Relaxed structures from a DFT study of N on O's site in amorphous In-Ga-Zn oxide (In:Ga:Zn = 3:2:1)

They can include metastable forms and reference structures, such as a clean host or a free molecule. Learned potentials proposed many of the starting structures, and made any amorphous part.

A periodic cell (Ga24In36NO101Zn12, charge +1), relaxed in r2SCAN:
174
Lattice="12.9878 0 0 0 12.9878 0 0 0 12.9878" pbc="T T T"
O 10.216 11.46 0.105
O 0.64 11.775 0.074
In 0.231 4.391 0.151
O 9.033 9.16 0.418
Ga 10.323 0.316 0.457
O 0.623 2.441 0.828
O 12.347 9.456 0.773
In 2.654 11.902 0.857
O 3.059 5.834 1.005
Ga 0.442 8.017 1
O 5.475 0.484 1.145
Ga 4.373 4.484 1.09
In 7.379 1.439 1.167
O 10.63 6.806 1.329
O 7.707 3.544 1.357
O 5.776 5.599 1.422
O 6.627 8.158 1.425
O 11.6 4.053 1.586
O 0.21 6.181 1.581
In 5.935 10.192 1.613
Ga 12.509 11.2 1.559
In 8.666 7.5 1.657
O 9.63 1.466 1.813
Zn 9.372 10.483 1.803
O 11.757 12.963 1.876
O 3.96 10.85 2.053
O 7.659 11.264 2.152
In 11.794 2.122 2.277
In 2.085 2.409 2.26
O 4.764 3.107 2.444
Ga 11.521 5.663 2.435
O 1.602 8.345 2.385
O 2.815 0.514 2.66
In 2.05 6.355 2.826
O 10.987 10.621 2.813
O 0.946 11.034 2.804
Ga 7.184 4.443 2.854
In 5.629 7.182 3.034
In 4.883 0.628 3.132
O 2.201 4.245 3.237
O 7.617 6.221 3.221
O 6.999 1.127 3.476
O 8.975 8.406 3.515
O 0.502 1.851 3.592
N 5.544 3.756 3.597
O 5.366 9.268 3.636
Zn 9.038 1.738 3.661
Zn 10.852 12.354 3.673
Ga 0.9 9.377 3.849
Ga 3.867 10.498 3.893
O 3.902 6.511 3.987
O 12.395 8.139 4.01
In 1.326 12.769 4.044
In 7.477 11.999 4.078
O 8.336 3.574 4.156
O 10.965 5.532 4.195
O 5.383 11.844 4.25
O 10.861 2.525 4.256
Zn 4.005 4.57 4.396
In 10.688 9.176 4.374
O 9.251 12.971 4.538
O 2.653 9.189 4.648
Ga 8.302 7.201 4.819
O 12.372 12.71 4.837
Ga 9.976 4.077 4.916
Zn 1.235 4.33 4.991
O 1.254 6.307 4.969
O 2.931 11.752 5.021
O 4.65 1.329 5.164
In 6.546 2.534 5.287
Zn 12.3 6.724 5.335
O 6.466 7.588 5.356
Ga 6.125 9.422 5.383
O 7.645 10.403 5.435
O 0.311 10.228 5.499
In 12.375 1.758 5.572
O 10.521 10.753 5.695
O 2.943 3.722 5.784
In 2.893 7.41 5.8
O 1.518 1 5.945
Ga 3.128 1.893 5.961
O 8.187 5.691 5.963
O 9.499 8.021 6.08
O 12.967 3.672 6.222
Zn 4.654 12.238 6.213
Ga 12.084 11.494 6.264
Zn 9.189 0.268 6.487
O 8.178 1.941 6.547
O 4.89 10.143 6.505
In 2.035 10.559 6.597
In 6.166 5.887 6.677
O 5.71 3.827 6.766
O 10.237 3.824 6.764
O 11.1 0.552 6.883
O 4.055 6.134 6.944
In 9.053 9.888 6.977
O 11.529 6.313 7.061
Ga 11.86 4.543 7.386
O 2.51 8.716 7.412
O 5.857 0.026 7.544
In 9.435 6.273 7.545
In 3.697 4.195 7.731
O 0.22 11.71 7.747
O 3.329 1.897 7.816
O 8.798 11.889 7.831
O 3.068 11.938 7.882
In 1.609 0.461 8.045
Ga 8.839 2.947 7.968
Zn 4.347 9.608 8.234
O 0.008 1.79 8.389
O 7.408 9.545 8.388
O 10.668 9.996 8.418
Ga 11.341 0.929 8.644
O 8.537 4.641 8.64
In 6.798 11.597 8.706
In 5.222 1.585 8.798
O 6.184 6.218 8.754
O 2.086 4.189 9.133
O 7.222 2.325 9.203
O 12.135 4.404 9.206
O 9.399 7.504 9.211
Zn 1.821 8.435 9.231
O 10.055 2.095 9.287
Ga 0.576 3.225 9.39
O 0.224 7.408 9.406
Ga 9.758 11.365 9.427
O 4.741 3.641 9.539
In 11.396 8.386 9.518
In 6.759 4.385 9.714
O 3.877 8.438 9.717
O 5.054 10.84 9.683
Ga 12.97 11.374 9.654
O 11.279 12.428 9.719
Ga 8.06 8.607 9.845
O 1.621 10.301 9.821
Ga 5.075 7.082 9.881
In 3.168 11.905 10.155
O 1.148 12.883 10.183
O 8.097 12.348 10.284
O 4.387 0.639 10.449
Zn 12.984 5.898 10.513
O 9.121 9.98 10.708
O 6.53 8.047 10.833
O 12.235 10.058 10.802
In 8.074 1.423 10.919
In 3.181 4.247 10.949
O 0.253 2.776 11.133
In 11.007 3.044 11.093
O 4.017 6.135 11.089
O 11.055 7.625 11.516
In 4.83 9.652 11.454
O 9 3.266 11.584
O 6.494 5.026 11.665
O 1.473 5.357 11.752
Zn 1.187 9.993 11.796
O 11.558 4.982 11.861
O 3.15 10.837 12.027
In 0.591 0.872 12.157
O 6.559 2.184 12.197
In 8.166 11.259 12.214
O 11.406 1.287 12.296
In 10.812 9.548 12.314
In 4.614 1.389 12.405
O 1.475 8.109 12.442
Ga 10.377 6.268 12.515
Ga 2.937 6.96 12.467
O 6.252 10.665 12.6
O 8.5 0.334 12.732
Ga 7.836 4.223 12.651
In 6.221 6.885 12.696
O 2.647 0.72 12.808
O 3.77 3.358 12.758
O 4.441 8.079 12.784
O 8.555 6.037 12.905

A periodic cell (Ga24In36NO101Zn12, charge +1), relaxed in HSE06:
174
Lattice="12.9878 0 0 0 12.9878 0 0 0 12.9878" pbc="T T T"
In 0.21 4.37 0.121
O 10.158 11.453 0.09
O 0.673 11.776 0.118
O 9.065 9.113 0.437
Ga 10.302 0.298 0.465
O 0.639 2.437 0.816
O 12.359 9.457 0.77
In 2.698 11.923 0.826
O 3.064 5.843 1.002
Ga 0.448 8.01 1.012
O 5.459 0.524 1.144
Ga 4.382 4.492 1.086
In 7.364 1.458 1.161
O 10.615 6.755 1.328
O 7.695 3.552 1.355
O 5.773 5.62 1.397
O 6.643 8.153 1.437
O 11.625 4.016 1.575
O 0.208 6.17 1.572
In 5.945 10.173 1.604
Ga 12.524 11.187 1.588
In 8.675 7.479 1.675
O 9.627 1.465 1.805
Zn 9.358 10.47 1.788
O 11.73 12.929 1.885
O 3.969 10.854 2.03
O 7.646 11.244 2.16
In 11.778 2.088 2.256
In 2.043 2.4 2.286
Ga 11.532 5.624 2.413
O 1.584 8.314 2.414
O 4.784 3.14 2.456
O 2.82 0.532 2.673
In 2.048 6.328 2.82
O 10.964 10.601 2.818
Ga 7.199 4.44 2.867
O 0.919 11.013 2.861
In 5.627 7.175 3.021
In 4.888 0.647 3.13
O 2.192 4.226 3.24
O 7.599 6.22 3.233
O 7.002 1.132 3.461
O 8.968 8.379 3.525
O 0.47 1.791 3.572
N 5.549 3.767 3.583
O 5.364 9.272 3.621
Zn 9.034 1.723 3.653
Zn 10.866 12.317 3.72
Ga 0.903 9.358 3.876
Ga 3.873 10.502 3.866
O 3.902 6.506 3.963
O 12.383 8.162 4.046
In 7.477 12.001 4.061
In 1.333 12.757 4.052
O 10.866 2.495 4.237
O 8.355 3.579 4.16
O 11 5.494 4.174
O 5.39 11.857 4.229
Zn 4.019 4.574 4.421
In 10.661 9.163 4.368
O 9.242 12.955 4.539
O 2.677 9.185 4.642
Ga 8.268 7.213 4.839
Ga 10.014 4.048 4.896
O 12.393 12.67 4.885
Zn 1.249 4.338 5.018
O 1.263 6.308 4.963
O 2.949 11.75 5.004
O 4.668 1.336 5.159
In 6.548 2.56 5.282
Zn 12.299 6.714 5.325
O 6.438 7.605 5.359
Ga 6.119 9.438 5.366
O 7.639 10.416 5.429
In 12.374 1.736 5.557
O 0.373 10.18 5.561
O 10.553 10.725 5.705
O 2.946 3.705 5.792
In 2.897 7.405 5.782
O 1.534 0.999 5.933
Ga 3.146 1.883 5.967
O 8.145 5.729 5.996
O 9.475 8.037 6.084
O 12.936 3.658 6.188
Zn 4.701 12.246 6.187
Ga 12.134 11.414 6.274
Zn 9.187 0.291 6.487
O 4.892 10.159 6.497
O 8.152 1.958 6.56
In 2.12 10.543 6.578
O 5.695 3.849 6.737
O 10.221 3.845 6.75
In 6.145 5.904 6.686
O 11.068 0.659 6.878
O 4.036 6.106 6.901
O 11.509 6.301 7.042
In 9.05 9.902 6.972
Ga 11.855 4.537 7.368
O 2.551 8.704 7.405
In 9.431 6.279 7.542
O 5.848 0.024 7.571
In 3.701 4.184 7.731
O 3.34 1.878 7.815
O 0.192 11.733 7.772
O 8.803 11.893 7.83
O 3.044 11.932 7.896
In 1.597 0.448 8.029
Ga 8.845 2.962 7.965
Zn 4.387 9.614 8.242
O 0.031 1.782 8.399
O 7.412 9.569 8.391
O 10.655 9.991 8.425
Ga 11.346 0.954 8.636
O 8.521 4.649 8.634
In 6.811 11.613 8.712
In 5.213 1.582 8.814
O 6.135 6.212 8.754
O 2.102 4.15 9.141
O 7.204 2.333 9.216
O 12.178 4.425 9.17
O 9.398 7.516 9.199
Zn 1.815 8.458 9.208
O 10.074 2.132 9.291
Ga 0.574 3.218 9.401
O 0.206 7.44 9.414
Ga 9.767 11.371 9.417
O 4.737 3.648 9.532
In 11.385 8.402 9.537
In 6.747 4.391 9.697
O 3.903 8.455 9.726
O 5.065 10.86 9.686
Ga 12.963 11.39 9.667
O 11.267 12.45 9.706
Ga 8.071 8.623 9.837
O 1.608 10.306 9.844
Ga 5.081 7.092 9.914
In 3.163 11.91 10.151
O 1.149 12.881 10.197
O 8.084 12.379 10.278
O 4.388 0.638 10.46
Zn 0.004 5.884 10.47
O 9.108 10.005 10.705
O 6.552 8.046 10.829
O 12.213 10.081 10.814
In 8.041 1.44 10.927
In 3.181 4.275 10.948
O 0.196 2.748 11.125
In 10.985 3.011 11.131
O 3.994 6.158 11.101
In 4.847 9.674 11.443
O 11.029 7.636 11.519
O 8.987 3.25 11.602
O 6.508 5.048 11.639
O 1.436 5.312 11.727
Zn 1.188 9.997 11.809
O 11.522 4.964 11.853
O 3.174 10.851 12.014
In 0.593 0.868 12.164
O 6.545 2.201 12.204
In 8.153 11.295 12.182
O 11.407 1.265 12.329
In 10.807 9.549 12.328
In 4.604 1.416 12.4
Ga 10.363 6.266 12.505
Ga 2.986 7.003 12.502
O 1.506 8.115 12.474
Ga 7.818 4.224 12.645
O 6.275 10.649 12.601
O 8.477 0.351 12.734
O 3.789 3.384 12.737
In 6.27 6.899 12.696
O 2.65 0.728 12.796
O 4.494 8.1 12.772
O 8.54 6.039 12.908

A periodic cell (Ga24In36NO101Zn12, net moment 1 μB), relaxed in r2SCAN:
174
Lattice="12.9878 0 0 0 12.9878 0 0 0 12.9878" pbc="T T T"
O 10.213 11.464 0.094
O 0.682 11.788 0.099
In 0.27 4.404 0.188
O 9.014 9.177 0.414
Ga 10.323 0.314 0.468
O 0.659 2.416 0.82
O 12.329 9.474 0.758
In 2.724 11.964 0.823
O 2.935 5.849 0.963
Ga 0.441 8.048 0.962
Ga 4.231 4.498 1.081
O 5.469 0.635 1.157
In 7.419 1.452 1.204
O 10.577 6.767 1.349
O 7.584 3.564 1.415
O 5.66 5.587 1.415
O 6.607 8.124 1.424
O 0.146 6.245 1.472
O 11.601 4.027 1.578
In 8.647 7.506 1.647
In 5.94 10.146 1.603
Ga 12.515 11.198 1.559
O 9.607 1.45 1.821
Zn 9.347 10.505 1.797
O 11.753 12.957 1.888
O 3.969 10.829 2.016
O 7.63 11.286 2.149
In 11.877 2.108 2.277
In 2.087 2.464 2.317
Ga 11.562 5.653 2.415
O 1.579 8.335 2.378
O 4.033 3.264 2.487
O 2.807 0.451 2.589
In 1.962 6.343 2.828
O 10.961 10.627 2.803
O 0.898 10.983 2.841
Ga 7.378 4.421 3.009
In 5.601 7.111 3.024
In 4.854 0.668 3.132
O 1.508 4.342 3.137
O 7.667 6.245 3.185
O 6.978 1.184 3.549
O 8.915 8.451 3.509
O 0.556 1.725 3.597
O 5.352 9.25 3.614
Zn 9.097 1.721 3.691
Zn 10.885 12.343 3.706
O 3.844 6.401 3.917
Ga 0.891 9.337 3.861
Ga 3.864 10.489 3.855
O 12.362 8.138 3.985
In 1.335 12.725 4.006
O 8.648 3.578 4.084
In 7.454 12.017 4.079
N 5.966 4.112 4.236
Zn 4.065 4.405 4.159
O 11.132 5.509 4.207
O 5.363 11.862 4.224
O 11.009 2.434 4.274
In 10.65 9.166 4.335
O 9.253 12.95 4.538
O 2.676 9.168 4.628
Ga 8.246 7.204 4.807
Ga 10.216 4.026 4.898
O 12.401 12.634 4.886
Zn 1.167 4.406 5.019
O 2.932 11.73 5.008
O 4.638 1.362 5.15
O 1.241 6.386 5.065
O 6.402 7.559 5.315
Zn 12.313 6.784 5.38
Ga 6.112 9.403 5.355
O 7.624 10.404 5.429
In 6.562 2.462 5.476
In 12.465 1.705 5.623
O 2.956 3.717 5.635
O 0.335 10.114 5.561
O 10.526 10.718 5.697
In 2.939 7.384 5.775
Ga 3.096 1.904 5.928
O 1.532 0.951 5.957
O 8.116 5.686 5.962
O 9.458 7.998 6.061
Zn 4.653 12.228 6.202
O 0.019 3.656 6.308
Ga 12.119 11.389 6.275
Zn 9.24 0.244 6.484
O 4.897 10.152 6.489
O 8.255 1.935 6.586
In 6.119 5.758 6.61
In 2.084 10.527 6.592
O 10.27 3.863 6.769
O 11.11 0.591 6.904
O 4.06 6.073 6.914
In 9.036 9.872 6.969
O 5.726 3.667 7.087
O 11.514 6.347 7.091
Ga 11.882 4.581 7.416
O 2.566 8.689 7.412
O 5.883 0.074 7.485
In 9.401 6.256 7.521
In 3.64 4.163 7.694
O 3.302 1.913 7.787
O 0.233 11.685 7.752
O 8.806 11.883 7.821
O 3.099 11.933 7.874
Ga 8.891 2.955 8.006
In 1.623 0.436 8.052
Zn 4.382 9.623 8.232
O 0.027 1.77 8.399
O 7.398 9.573 8.387
O 10.669 9.988 8.4
Ga 11.356 0.93 8.665
In 5.247 1.664 8.732
O 8.555 4.643 8.657
O 6.182 6.241 8.697
In 6.805 11.648 8.695
O 2.04 4.225 9.076
O 7.254 2.331 9.227
O 12.12 4.411 9.233
O 9.382 7.518 9.174
Zn 1.828 8.441 9.221
O 10.08 2.102 9.325
Ga 0.562 3.228 9.381
O 0.222 7.417 9.412
Ga 9.768 11.358 9.416
In 11.381 8.371 9.51
O 4.685 3.652 9.565
In 6.712 4.394 9.644
O 3.906 8.463 9.713
O 5.082 10.866 9.673
Ga 0 11.357 9.653
O 11.291 12.415 9.718
Ga 8.049 8.611 9.83
O 1.644 10.305 9.822
Ga 5.09 7.087 9.856
In 3.216 11.953 10.177
O 1.168 12.872 10.175
O 8.119 12.365 10.274
O 4.51 0.654 10.407
Zn 12.943 5.907 10.524
O 9.12 9.981 10.695
O 6.533 8.047 10.827
O 12.233 10.047 10.794
In 8.107 1.442 10.931
In 3.139 4.304 10.9
O 0.259 2.764 11.121
In 11.025 3.049 11.148
O 3.997 6.181 11.067
In 4.854 9.648 11.437
O 11.004 7.607 11.516
O 6.487 5.037 11.607
O 9.03 3.254 11.662
O 1.437 5.36 11.716
Zn 1.223 10.033 11.795
O 11.562 4.985 11.889
O 3.187 10.847 12.012
In 0.62 0.883 12.155
O 6.622 2.269 12.223
In 8.167 11.266 12.199
O 11.421 1.271 12.311
In 10.797 9.541 12.302
In 4.648 1.487 12.353
O 1.484 8.155 12.415
Ga 10.335 6.236 12.53
Ga 2.938 7.003 12.46
O 2.708 0.698 12.65
O 3.79 3.413 12.648
O 6.255 10.676 12.599
O 8.49 0.332 12.735
Ga 7.738 4.155 12.651
In 6.202 6.842 12.698
O 4.45 8.093 12.789
O 8.507 6.007 12.915

A periodic cell (Ga24In36NO101Zn12, net moment 1 μB), relaxed in HSE06:
174
Lattice="12.9878 0 0 0 12.9878 0 0 0 12.9878" pbc="T T T"
In 0.236 4.381 0.148
O 10.156 11.46 0.089
O 0.707 11.789 0.134
O 9.052 9.126 0.443
Ga 10.297 0.303 0.477
O 0.668 2.413 0.81
O 12.341 9.475 0.758
In 2.752 11.982 0.817
O 2.93 5.882 0.945
Ga 0.443 8.036 0.968
Ga 4.216 4.521 1.053
O 5.463 0.672 1.165
In 7.41 1.468 1.201
O 7.578 3.574 1.41
O 5.64 5.614 1.373
O 0.138 6.229 1.449
O 10.555 6.7 1.353
O 6.629 8.12 1.438
O 11.61 3.983 1.554
In 5.953 10.127 1.598
Ga 12.528 11.188 1.584
In 8.658 7.481 1.673
O 9.573 1.426 1.818
Zn 9.338 10.492 1.785
O 11.731 12.936 1.894
O 3.986 10.834 2.003
O 7.622 11.259 2.166
In 11.892 2.076 2.259
In 2.081 2.459 2.311
O 3.992 3.295 2.446
Ga 11.575 5.603 2.391
O 1.556 8.301 2.403
O 2.823 0.452 2.604
In 1.959 6.314 2.817
O 10.946 10.616 2.81
O 0.886 10.969 2.879
Ga 7.408 4.41 3.02
In 5.596 7.102 3.002
In 4.866 0.648 3.139
O 1.483 4.332 3.129
O 7.633 6.238 3.203
O 8.924 8.41 3.527
O 6.98 1.169 3.554
O 0.56 1.688 3.575
O 5.354 9.242 3.605
Zn 9.094 1.711 3.688
Zn 10.896 12.32 3.738
Ga 3.875 10.483 3.838
O 3.851 6.389 3.892
Ga 0.898 9.323 3.884
O 12.356 8.166 4.029
In 1.351 12.716 4.013
O 8.687 3.584 4.073
Zn 4.076 4.395 4.145
In 7.465 12.014 4.071
O 11.026 2.403 4.245
N 5.976 4.049 4.203
O 11.178 5.47 4.183
O 5.379 11.853 4.22
In 10.633 9.163 4.337
O 9.252 12.938 4.546
O 2.697 9.157 4.622
Ga 8.22 7.211 4.832
Ga 10.261 3.999 4.88
O 12.422 12.611 4.913
Zn 1.185 4.401 5.021
O 2.95 11.721 4.993
O 1.256 6.381 5.058
O 4.647 1.347 5.153
O 6.387 7.575 5.335
Ga 6.11 9.415 5.344
Zn 12.321 6.766 5.365
O 7.625 10.41 5.427
In 6.548 2.458 5.5
In 12.473 1.689 5.604
O 2.966 3.699 5.629
O 0.396 10.098 5.601
O 10.562 10.693 5.713
In 2.943 7.372 5.763
Ga 3.109 1.895 5.934
O 1.543 0.949 5.95
O 8.091 5.712 5.99
O 9.434 8.013 6.078
Zn 4.689 12.234 6.188
O 12.982 3.642 6.268
Ga 12.163 11.342 6.279
Zn 9.247 0.264 6.487
O 4.899 10.161 6.486
O 8.23 1.942 6.604
In 6.113 5.789 6.644
In 2.158 10.508 6.572
O 10.266 3.856 6.75
O 11.095 0.676 6.897
O 4.052 6.056 6.884
In 9.038 9.886 6.97
O 5.718 3.701 7.063
O 11.495 6.323 7.063
Ga 11.878 4.566 7.394
O 2.596 8.677 7.407
O 5.869 0.08 7.519
In 9.404 6.27 7.521
In 3.647 4.155 7.685
O 3.311 1.899 7.786
O 0.204 11.708 7.777
O 8.812 11.888 7.82
O 3.074 11.924 7.887
In 1.612 0.423 8.041
Ga 8.906 2.972 7.994
Zn 4.416 9.632 8.243
O 0.05 1.765 8.407
O 7.405 9.598 8.394
O 10.652 9.986 8.416
O 8.539 4.651 8.639
Ga 11.365 0.954 8.656
O 6.147 6.246 8.715
In 6.817 11.663 8.695
In 5.225 1.66 8.767
O 2.054 4.19 9.07
O 7.225 2.341 9.238
O 12.153 4.425 9.196
O 9.383 7.528 9.174
Zn 1.816 8.466 9.201
O 10.095 2.133 9.319
Ga 0.56 3.224 9.394
O 0.198 7.449 9.418
Ga 9.774 11.368 9.41
In 11.368 8.393 9.539
O 4.68 3.668 9.553
In 6.703 4.4 9.628
O 3.932 8.49 9.726
O 5.092 10.896 9.677
Ga 12.977 11.373 9.667
O 11.279 12.44 9.709
Ga 8.061 8.63 9.828
O 1.627 10.311 9.848
Ga 5.097 7.106 9.895
In 3.208 11.957 10.172
O 1.17 12.872 10.19
O 8.104 12.394 10.263
O 4.482 0.665 10.431
Zn 12.936 5.893 10.479
O 9.109 10.007 10.7
O 6.554 8.057 10.828
O 12.206 10.074 10.809
In 8.063 1.459 10.935
In 3.135 4.344 10.886
O 0.192 2.726 11.109
O 3.968 6.218 11.082
In 10.993 3.015 11.179
In 4.876 9.685 11.428
O 10.983 7.618 11.527
O 6.494 5.059 11.58
O 9.004 3.243 11.663
O 1.383 5.293 11.676
Zn 1.226 10.049 11.813
O 11.511 4.966 11.871
O 3.211 10.873 12.008
In 0.62 0.881 12.164
O 6.599 2.286 12.233
In 8.156 11.306 12.167
O 11.415 1.256 12.348
In 10.792 9.544 12.322
In 4.628 1.515 12.366
O 1.516 8.171 12.444
Ga 10.314 6.235 12.521
Ga 3 7.077 12.498
O 3.796 3.444 12.611
Ga 7.709 4.153 12.643
O 6.284 10.667 12.605
O 8.466 0.351 12.723
O 2.701 0.719 12.677
In 6.261 6.861 12.696
O 4.515 8.133 12.782
O 8.483 6.016 12.914

A periodic cell (Ga24In36NO101Zn12, charge -1), relaxed in r2SCAN:
174
Lattice="12.9878 0 0 0 12.9878 0 0 0 12.9878" pbc="T T T"
O 10.204 11.469 0.102
O 0.688 11.796 0.098
In 0.285 4.423 0.19
O 9.009 9.178 0.412
Ga 10.316 0.32 0.473
O 0.655 2.419 0.8
O 12.33 9.483 0.758
In 2.738 11.97 0.803
O 2.907 5.833 0.933
Ga 0.442 8.055 0.958
O 5.453 0.634 1.137
Ga 4.216 4.492 1.075
In 7.4 1.489 1.226
O 10.589 6.777 1.341
O 5.625 5.603 1.403
O 6.601 8.11 1.411
O 7.509 3.599 1.478
O 0.142 6.255 1.461
O 11.6 4.037 1.557
In 8.646 7.492 1.633
In 5.928 10.121 1.589
Ga 12.516 11.207 1.559
O 9.62 1.481 1.813
Zn 9.341 10.473 1.824
O 11.75 12.965 1.885
O 3.96 10.814 2.002
O 7.62 11.269 2.139
In 11.867 2.124 2.277
In 2.068 2.473 2.311
Ga 11.56 5.654 2.412
O 1.579 8.335 2.373
O 4.005 3.246 2.463
O 2.786 0.443 2.557
In 1.971 6.337 2.818
O 10.965 10.634 2.806
O 0.894 10.981 2.84
In 5.628 7.088 3.048
In 4.83 0.677 3.112
O 1.44 4.348 3.099
Ga 7.306 4.437 3.124
O 7.712 6.259 3.161
O 6.955 1.199 3.529
O 8.951 8.474 3.484
O 0.551 1.728 3.587
O 5.351 9.244 3.609
Zn 9.112 1.727 3.685
Zn 10.876 12.349 3.704
Ga 3.866 10.48 3.846
O 3.837 6.394 3.89
Ga 0.893 9.335 3.858
O 12.368 8.141 3.99
In 1.332 12.727 3.998
O 8.646 3.554 4.073
Zn 4.141 4.347 4.146
In 7.437 12.028 4.06
O 11.122 5.511 4.203
O 5.352 11.867 4.196
O 11.013 2.462 4.274
In 10.67 9.186 4.362
N 6.013 4.34 4.5
O 9.237 12.959 4.527
O 2.671 9.162 4.627
Ga 8.304 7.219 4.79
Ga 10.175 4.05 4.919
O 12.395 12.657 4.871
Zn 1.181 4.405 4.999
O 2.93 11.725 4.992
O 4.617 1.347 5.133
O 1.243 6.384 5.056
O 6.463 7.558 5.287
Ga 6.13 9.387 5.345
In 6.541 2.494 5.447
Zn 12.316 6.77 5.37
O 7.618 10.43 5.424
O 0.323 10.14 5.55
In 12.46 1.726 5.62
O 2.952 3.708 5.612
O 10.525 10.763 5.697
In 2.965 7.354 5.758
O 1.523 0.943 5.943
Ga 3.088 1.905 5.93
O 8.272 5.7 5.931
O 9.494 8.063 6.052
Zn 4.657 12.227 6.181
O 0.045 3.663 6.312
Ga 12.117 11.432 6.275
In 6.148 5.569 6.362
Zn 9.232 0.266 6.478
O 4.894 10.138 6.458
O 8.237 1.941 6.589
In 2.087 10.509 6.57
O 10.304 3.784 6.775
O 11.116 0.569 6.902
O 4.102 6.035 6.866
In 9.033 9.913 6.967
O 11.506 6.332 7.08
O 5.684 3.481 7.193
Ga 11.879 4.569 7.407
O 2.56 8.668 7.388
O 5.88 0.06 7.473
In 9.4 6.297 7.544
In 3.643 4.168 7.693
O 3.267 1.904 7.793
O 0.235 11.688 7.753
O 8.809 11.913 7.835
O 3.1 11.911 7.862
In 1.629 0.426 8.039
Ga 8.897 2.95 8.011
Zn 4.39 9.636 8.208
O 0.029 1.765 8.388
O 7.406 9.604 8.393
O 10.663 10.005 8.41
O 6.176 6.192 8.587
Ga 11.359 0.931 8.664
In 5.276 1.711 8.669
O 8.583 4.645 8.657
In 6.805 11.678 8.714
O 2.033 4.241 9.064
O 12.127 4.413 9.225
O 9.389 7.539 9.194
Zn 1.836 8.442 9.198
O 10.095 2.104 9.336
O 7.287 2.341 9.255
Ga 0.567 3.225 9.365
O 0.221 7.428 9.404
Ga 9.767 11.374 9.43
In 11.387 8.393 9.522
O 4.674 3.662 9.594
In 6.712 4.41 9.617
O 3.928 8.449 9.667
O 5.082 10.865 9.665
Ga 0.008 11.359 9.65
O 11.3 12.421 9.724
Ga 5.11 7.057 9.765
Ga 8.049 8.632 9.832
O 1.647 10.299 9.813
In 3.238 11.979 10.173
O 1.178 12.87 10.166
O 8.126 12.376 10.296
O 4.564 0.665 10.37
Zn 12.942 5.901 10.497
O 9.119 9.993 10.707
O 6.527 8.024 10.787
O 12.236 10.059 10.801
In 3.14 4.319 10.891
In 8.108 1.457 10.963
O 4.014 6.196 11.036
O 0.261 2.759 11.106
In 11.029 3.049 11.157
In 4.851 9.624 11.405
O 11.009 7.617 11.521
O 6.508 5.039 11.599
O 9.046 3.246 11.726
O 1.438 5.375 11.696
Zn 1.235 10.036 11.784
O 11.575 4.991 11.876
O 3.196 10.845 11.993
In 0.621 0.885 12.145
In 8.161 11.271 12.225
O 11.418 1.26 12.302
In 4.655 1.501 12.322
O 6.628 2.296 12.251
In 10.794 9.55 12.31
Ga 2.93 6.998 12.435
O 1.482 8.161 12.407
Ga 10.345 6.235 12.527
O 2.721 0.682 12.591
O 3.78 3.413 12.635
O 6.249 10.649 12.582
Ga 7.729 4.161 12.693
In 6.171 6.835 12.679
O 8.468 0.336 12.768
O 4.433 8.098 12.779
O 8.521 6.001 12.912
